Relaxed surfaces of Ti3Al7 (Cmmm)

Miller indices refer to the conventional cell with roughly a = 3.9 Å, b = 19.9 Å, c = 4.0 Å. A slab's termination, or an adsorbate's site, needn't be the most stable one. Unless it was free, the lattice is the bulk crystal's, which may come from another functional.

A (151) slab (35 Al and 15 Ti atoms), relaxed in r2SCAN:
50
Lattice="5.5902 0 0 1.3221 12.196 0 0 0 24.0184" pbc="T T F"
Al 2.679 6.382 7.228
Al 1.244 8.813 7.23
Al 5.552 1.527 7.29
Al 1.303 4.001 7.268
Al 4.104 3.975 7.27
Al 4.036 8.818 7.252
Al 5.379 11.304 7.35
Ti 2.606 11.209 7.501
Ti 2.699 1.583 7.588
Ti 5.476 6.407 7.578
Al 1.302 2.404 9.707
Al 4.122 2.404 9.689
Al 5.502 4.783 9.683
Al 1.313 7.237 9.672
Al 4.062 7.235 9.677
Ti 5.464 9.586 9.686
Al 2.668 9.698 9.736
Al 4.067 12.055 9.701
Ti 5.528 0.012 9.772
Ti 2.709 4.812 9.779
Ti 2.694 7.993 11.93
Al 1.353 0.781 12.011
Al 4.153 0.777 12.009
Al 2.735 3.203 12.009
Ti 5.53 3.203 12.009
Al 1.317 5.628 12.01
Al 4.117 5.625 12.007
Al 5.495 8.126 12.042
Al 1.296 10.475 11.977
Ti 4.098 10.608 12.088
Ti 2.76 1.593 14.239
Ti 5.532 6.394 14.246
Al 5.558 1.622 14.335
Al 1.348 4.001 14.33
Al 4.167 4.001 14.311
Al 2.725 6.546 14.317
Al 4.124 8.903 14.283
Ti 1.328 9.016 14.333
Al 2.73 11.366 14.341
Al 5.479 11.364 14.347
Ti 2.771 4.822 16.431
Ti 6.906 12.194 16.44
Ti 4.186 7.392 16.517
Al 1.366 2.431 16.749
Al 5.508 4.878 16.729
Al 1.413 7.297 16.668
Al 2.791 0.023 16.791
Al 4.167 2.404 16.75
Al 2.756 9.783 16.766
Al 5.548 9.788 16.789

A (151) slab with Al9Ti beyond the crystal's formula (37 Al and 13 Ti atoms), relaxed in r2SCAN:
50
Lattice="5.5902 0 0 1.3221 12.196 0 0 0 24.0184" pbc="T T F"
Al 1.313 3.989 7.235
Al 4.092 3.99 7.244
Al 2.691 6.408 7.211
Al 5.499 1.552 7.276
Al 1.256 8.874 7.266
Al 2.652 11.277 7.347
Al 4.104 8.825 7.379
Al 5.422 11.342 7.45
Ti 2.697 1.563 7.588
Ti 5.498 6.41 7.558
Al 1.302 2.39 9.694
Al 4.12 2.403 9.688
Al 5.506 4.772 9.661
Al 1.333 7.244 9.668
Al 4.083 7.234 9.689
Ti 5.485 9.573 9.742
Al 2.682 9.72 9.729
Al 4.076 12.071 9.732
Ti 5.514 0.005 9.794
Ti 2.71 4.822 9.752
Ti 2.701 7.979 11.942
Al 1.34 0.789 12.019
Al 4.143 0.793 12.03
Al 2.735 3.203 12.009
Ti 5.53 3.203 12.009
Al 1.326 5.612 11.988
Al 4.13 5.616 11.999
Al 5.496 8.113 12.046
Al 1.295 10.488 11.972
Ti 4.091 10.622 12.077
Ti 5.546 6.4 14.224
Ti 2.759 1.583 14.267
Al 1.349 4.002 14.33
Al 4.168 4.015 14.324
Al 2.716 6.531 14.286
Al 4.11 8.881 14.29
Ti 1.307 9.028 14.277
Al 2.708 11.368 14.329
Al 5.554 1.633 14.358
Al 5.458 11.357 14.351
Ti 2.773 4.842 16.431
Ti 6.884 12.191 16.461
Al 1.37 7.259 16.569
Al 2.688 9.776 16.64
Al 5.561 4.853 16.742
Al 4.14 7.324 16.671
Al 1.377 2.416 16.775
Al 4.156 2.416 16.783
Al 5.536 9.727 16.752
Al 4.1 12.193 16.807

A (151) slab with Al4 beyond the crystal's formula (74 Al and 30 Ti atoms), relaxed in r2SCAN:
104
Lattice="5.5902 0 0 2.6443 24.3919 0 0 0 28.468" pbc="T T F"
Al 2.73 18.735 7.499
Al 5.386 18.756 7.463
Al 5.559 1.569 9.428
Al 4.127 4.007 9.43
Al 2.709 16.224 9.434
Al 1.327 4.013 9.453
Al 4.175 8.928 9.512
Al 2.733 11.376 9.493
Al 5.521 11.402 9.493
Al 6.907 13.784 9.459
Al 5.468 16.2 9.474
Al 5.464 21.091 9.512
Al 4.037 23.546 9.475
Al 6.822 23.568 9.478
Al 2.669 6.505 9.562
Ti 5.49 6.409 9.716
Ti 6.846 18.587 9.681
Ti 2.766 1.59 9.781
Ti 1.322 8.981 9.81
Ti 4.111 13.823 9.804
Al 4.064 18.7 9.802
Ti 2.62 21.151 9.797
Al 1.357 2.423 11.879
Al 4.194 2.428 11.868
Ti 2.758 4.778 11.891
Al 5.551 4.893 11.942
Al 1.362 7.247 11.918
Al 2.743 9.8 11.911
Al 5.512 9.8 11.929
Al 4.125 12.184 11.909
Al 2.688 14.623 11.91
Al 5.527 14.623 11.914
Ti 4.094 16.967 11.924
Al 4.055 21.988 11.919
Al 6.833 21.988 11.93
Al 5.441 24.362 11.889
Ti 0.002 -0.001 11.98
Ti 4.142 7.41 11.983
Ti 1.333 12.204 12.006
Al 6.892 17.104 11.982
Al 2.665 19.466 11.978
Ti 5.456 19.619 12.044
Ti 5.575 3.183 14.118
Al 1.415 0.82 14.205
Al 4.204 0.815 14.204
Al 2.782 3.319 14.242
Al 4.175 5.667 14.181
Al 2.767 8.166 14.225
Al 5.556 8.167 14.23
Al 1.352 10.595 14.234
Ti 4.147 10.595 14.234
Al 2.739 13.022 14.238
Al 5.528 13.023 14.243
Ti 6.909 15.393 14.161
Al 5.513 17.871 14.226
Al 2.674 22.791 14.234
Ti 5.47 22.791 14.234
Ti 1.386 5.797 14.307
Al 4.12 15.523 14.287
Al 4.091 20.374 14.264
Al 6.88 20.369 14.263
Ti 2.72 18.006 14.35
Ti 2.839 1.571 16.424
Al 5.63 1.723 16.49
Al 1.403 4.085 16.486
Ti 4.201 4.223 16.544
Ti 1.372 8.985 16.462
Al 2.783 11.389 16.539
Ti 4.153 13.78 16.485
Al 6.933 13.942 16.55
Al 2.744 16.296 16.526
Ti 2.703 21.19 16.488
Al 4.106 23.594 16.538
Al 6.884 23.594 16.549
Al 2.768 6.566 16.554
Al 5.607 6.566 16.558
Al 4.17 9.005 16.559
Al 5.552 11.389 16.557
Ti 5.537 16.411 16.577
Al 4.1 18.762 16.6
Al 6.938 18.767 16.589
Al 5.499 21.219 16.579
Ti 0.084 0.038 18.671
Al 4.231 2.489 18.666
Ti 4.184 7.367 18.664
Ti 1.383 12.208 18.658
Ti 5.528 19.599 18.687
Ti 1.449 2.602 18.787
Ti 2.805 14.781 18.752
Al 5.625 14.685 18.906
Al 2.831 0.099 18.956
Al 2.826 4.989 18.994
Al 5.586 4.966 19.034
Al 1.388 7.406 19.009
Al 2.774 9.787 18.975
Al 5.562 9.813 18.975
Al 4.12 12.261 18.956
Al 4.168 17.183 19.038
Al 6.968 17.177 19.015
Al 2.736 19.62 19.04
Al 4.117 22.013 18.99
Al 6.902 22.036 18.993
Al 2.909 2.433 21.005
Al 5.565 2.454 20.969

A (151) slab with Al20 beyond the crystal's formula (76 Al and 24 Ti atoms), relaxed in r2SCAN:
100
Lattice="5.5902 0 0 2.6443 24.3919 0 0 0 24.0184" pbc="T T F"
Al 2.707 1.614 7.197
Al 2.709 6.438 7.212
Al 2.627 16.179 7.238
Al 5.406 16.178 7.244
Al 3.993 18.589 7.208
Al 4.118 4.016 7.308
Al 1.321 4.051 7.306
Al 1.259 8.908 7.282
Al 2.66 11.291 7.339
Al 6.821 13.747 7.273
Al 2.542 21.023 7.265
Al 5.387 21.009 7.346
Al 5.518 1.531 7.402
Al 4.11 8.851 7.394
Al 3.929 23.426 7.405
Al 6.752 23.538 7.423
Al 5.423 11.35 7.453
Ti 5.509 6.449 7.554
Ti 4.017 13.759 7.59
Ti 6.793 18.599 7.553
Al 1.339 2.368 9.657
Al 4.124 2.384 9.658
Al 5.517 4.767 9.673
Al 4.093 7.243 9.696
Al 1.337 7.254 9.679
Al 2.683 9.723 9.739
Al 4.079 12.074 9.737
Al 2.623 14.585 9.695
Al 5.441 14.598 9.688
Al 6.821 16.969 9.661
Al 2.634 19.434 9.668
Al 5.388 19.43 9.684
Ti 6.777 21.797 9.701
Al 3.987 21.905 9.727
Al 5.385 24.308 9.68
Ti 2.722 4.827 9.778
Ti 5.484 9.58 9.759
Ti 6.839 12.199 9.793
Ti 4.026 17.009 9.752
Ti 8.161 24.365 9.837
Ti 4.018 20.165 11.942
Al 1.338 0.8 12
Al 4.135 0.804 12.008
Al 2.735 3.203 12.009
Ti 5.53 3.203 12.009
Al 1.334 5.601 12.01
Al 4.132 5.605 12.019
Ti 2.711 7.973 11.957
Al 1.303 10.487 11.985
Al 2.665 12.985 12.023
Al 5.471 12.99 12.032
Al 4.057 15.399 12.009
Ti 6.852 15.399 12.009
Al 2.643 17.807 11.986
Al 5.448 17.813 11.995
Al 6.811 20.31 12.033
Al 2.609 22.674 11.966
Al 5.505 8.123 12.052
Ti 4.096 10.632 12.077
Ti 5.403 22.824 12.061
Ti 2.748 1.579 14.24
Ti 5.543 6.432 14.181
Ti 6.865 18.599 14.225
Al 5.543 1.639 14.345
Al 2.729 6.489 14.338
Al 4.127 8.892 14.291
Ti 1.337 9 14.317
Al 2.726 11.367 14.334
Ti 4.088 13.788 14.266
Al 2.673 16.2 14.33
Al 5.491 16.212 14.323
Al 4.035 18.723 14.282
Al 5.431 21.074 14.279
Ti 2.629 21.217 14.26
Al 6.777 23.543 14.339
Al 4.021 23.554 14.322
Al 1.345 4.022 14.361
Al 4.131 4.038 14.361
Al 5.48 11.363 14.351
Al 6.883 13.828 14.357
Ti 4.097 17.038 16.428
Ti 6.911 12.198 16.465
Ti 8.196 24.348 16.464
Al 5.542 4.875 16.617
Al 1.362 7.259 16.595
Al 4.185 7.371 16.613
Al 2.691 19.447 16.566
Al 4.004 21.946 16.625
Al 1.351 2.389 16.71
Al 4.148 2.354 16.713
Al 2.727 9.788 16.673
Al 6.884 17.05 16.746
Al 5.454 19.506 16.679
Al 6.855 21.889 16.737
Al 2.762 4.791 16.822
Al 5.572 9.774 16.753
Al 4.121 12.208 16.81
Al 2.708 14.619 16.774
Al 5.487 14.618 16.78
Al 5.405 24.359 16.807

A (151) slab with Al7Ti beyond the crystal's formula (70 Al and 28 Ti atoms), relaxed in r2SCAN:
98
Lattice="5.5902 0 0 2.6443 24.3919 0 0 0 24.0184" pbc="T T F"
Al 2.678 6.397 7.235
Al 1.246 8.825 7.249
Al 3.975 18.549 7.227
Al 2.549 21.01 7.213
Al 5.336 21.014 7.238
Al 5.549 1.534 7.291
Al 1.302 4.012 7.268
Al 4.101 3.986 7.27
Al 4.027 8.854 7.279
Al 2.551 16.196 7.332
Al 6.691 23.505 7.338
Al 5.438 11.244 7.389
Al 6.718 13.717 7.443
Al 5.412 16.178 7.37
Ti 2.583 11.244 7.54
Ti 3.917 23.403 7.495
Ti 2.696 1.59 7.583
Ti 5.473 6.425 7.587
Ti 6.772 18.618 7.581
Al 2.665 14.538 9.606
Al 1.3 2.407 9.705
Al 4.12 2.409 9.686
Al 5.503 4.789 9.686
Al 1.322 7.244 9.682
Al 4.067 7.246 9.689
Ti 5.485 9.59 9.721
Al 4.089 12.09 9.664
Al 5.419 14.572 9.651
Al 6.808 16.951 9.688
Al 2.618 19.425 9.663
Al 5.365 19.427 9.671
Ti 6.773 21.777 9.669
Al 3.979 21.891 9.727
Al 5.384 24.25 9.691
Ti 5.52 0.013 9.765
Ti 2.711 4.818 9.785
Al 2.693 9.709 9.751
Ti 6.875 12.175 9.832
Ti 4.011 16.996 9.819
Ti 2.699 7.995 11.945
Ti 4 20.174 11.918
Al 1.35 0.779 12.003
Al 4.149 0.777 12.001
Al 2.735 3.203 12.009
Ti 5.53 3.203 12.009
Al 1.32 5.629 12.018
Al 4.119 5.626 12.016
Al 1.313 10.472 12.003
Al 2.69 12.992 11.997
Al 5.485 12.992 12
Al 4.057 15.399 12.009
Ti 6.852 15.399 12.009
Al 2.629 17.805 12.019
Al 5.424 17.805 12.021
Al 6.8 20.325 12.016
Al 2.611 22.666 11.959
Al 5.503 8.131 12.059
Ti 4.114 10.623 12.1
Ti 5.415 22.802 12.074
Ti 2.758 1.587 14.234
Ti 4.103 13.801 14.2
Ti 6.829 18.622 14.186
Al 5.557 1.616 14.333
Al 1.35 3.996 14.333
Al 4.169 3.998 14.313
Ti 5.54 6.392 14.254
Al 2.73 6.548 14.327
Al 4.134 8.906 14.292
Ti 1.341 9.02 14.349
Al 2.749 11.37 14.348
Al 6.896 13.846 14.331
Al 5.421 21.088 14.267
Ti 2.629 21.207 14.298
Al 4.047 23.551 14.329
Al 6.792 23.553 14.336
Al 5.495 11.372 14.355
Al 2.695 16.226 14.367
Al 5.448 16.259 14.413
Al 4.025 18.707 14.354
Ti 2.774 4.816 16.436
Ti 1.342 12.179 16.438
Ti 8.231 24.372 16.432
Ti 4.197 7.394 16.523
Ti 5.531 19.553 16.479
Al 2.701 14.619 16.648
Al 6.987 17.08 16.575
Al 2.675 19.553 16.629
Al 1.368 2.419 16.748
Al 5.511 4.872 16.728
Al 1.423 7.292 16.68
Al 5.563 14.601 16.687
Al 4.087 21.944 16.74
Al 2.792 0.008 16.783
Al 4.168 2.394 16.75
Al 2.778 9.783 16.78
Al 5.565 9.788 16.805
Al 4.138 12.248 16.791
Al 6.868 21.972 16.769

A (151) slab with Al2 beyond the crystal's formula (72 Al and 30 Ti atoms), relaxed in r2SCAN:
102
Lattice="5.5902 0 0 2.6443 24.3919 0 0 0 28.3732" pbc="T T F"
Al 2.495 19.666 7.611
Al 5.564 1.584 9.387
Al 1.33 4.02 9.412
Al 4.128 4.014 9.391
Al 2.719 11.37 9.444
Al 5.508 11.394 9.447
Al 6.886 13.775 9.403
Al 2.66 16.205 9.414
Al 5.454 16.208 9.401
Al 4.045 23.567 9.434
Al 6.827 23.585 9.429
Al 2.669 6.504 9.519
Al 4.169 8.924 9.467
Al 5.472 21.109 9.463
Al 4.056 18.678 9.623
Ti 2.771 1.601 9.742
Ti 5.491 6.412 9.673
Ti 6.848 18.587 9.699
Ti 1.314 8.976 9.764
Ti 4.09 13.809 9.756
Ti 2.642 21.176 9.766
Al 1.358 2.429 11.838
Al 4.198 2.432 11.831
Al 5.443 24.368 11.849
Ti 0.005 0.002 11.941
Ti 2.761 4.78 11.852
Al 5.555 4.897 11.901
Al 1.364 7.25 11.875
Ti 4.143 7.407 11.945
Al 2.738 9.798 11.865
Al 5.508 9.799 11.883
Al 4.118 12.18 11.859
Al 2.677 14.625 11.861
Al 5.516 14.632 11.852
Ti 4.067 16.984 11.864
Al 6.874 17.086 11.938
Al 2.688 19.452 11.915
Al 4.07 21.997 11.879
Al 6.843 21.986 11.887
Ti 1.325 12.204 11.958
Ti 5.458 19.609 11.963
Ti 5.576 3.19 14.082
Al 4.183 5.668 14.145
Ti 6.902 15.383 14.113
Al 1.412 0.823 14.169
Al 4.208 0.817 14.169
Al 2.79 3.322 14.205
Al 2.77 8.169 14.183
Al 5.56 8.171 14.186
Al 1.352 10.595 14.187
Ti 4.147 10.595 14.187
Al 2.735 13.019 14.187
Al 5.525 13.02 14.19
Al 4.112 15.521 14.229
Al 5.505 17.867 14.168
Al 4.087 20.372 14.205
Al 6.883 20.366 14.204
Al 2.674 22.791 14.187
Ti 5.47 22.791 14.187
Ti 1.393 5.806 14.26
Ti 2.719 17.999 14.292
Ti 2.837 1.58 16.41
Al 1.421 4.103 16.435
Ti 1.38 8.986 16.415
Ti 4.151 13.782 16.428
Ti 2.7 21.187 16.432
Al 5.607 1.737 16.458
Ti 4.228 4.205 16.509
Al 2.779 6.558 16.522
Al 5.618 6.564 16.512
Al 4.177 9.01 16.514
Al 2.787 11.39 16.491
Al 5.557 11.392 16.508
Al 6.931 13.94 16.498
Al 2.74 16.292 16.472
Ti 5.534 16.409 16.521
Al 4.097 18.758 16.542
Al 6.937 18.76 16.535
Al 5.496 21.213 16.524
Al 4.097 23.595 16.486
Al 6.869 23.585 16.494
Ti 0.063 0.014 18.608
Ti 4.205 7.381 18.617
Ti 1.39 12.213 18.609
Ti 5.523 19.588 18.631
Al 4.239 2.512 18.75
Ti 1.447 2.603 18.674
Ti 2.804 14.777 18.7
Al 2.822 0.08 18.91
Al 2.787 9.795 18.926
Al 5.575 9.819 18.929
Al 4.126 12.266 18.906
Al 5.626 14.685 18.854
Al 4.112 21.997 18.944
Al 6.894 22.014 18.94
Al 2.841 4.982 18.973
Al 5.635 4.984 18.959
Al 1.409 7.414 18.97
Al 4.167 17.175 18.982
Al 6.965 17.169 18.961
Al 2.73 19.605 18.986
Al 0.209 1.524 20.762
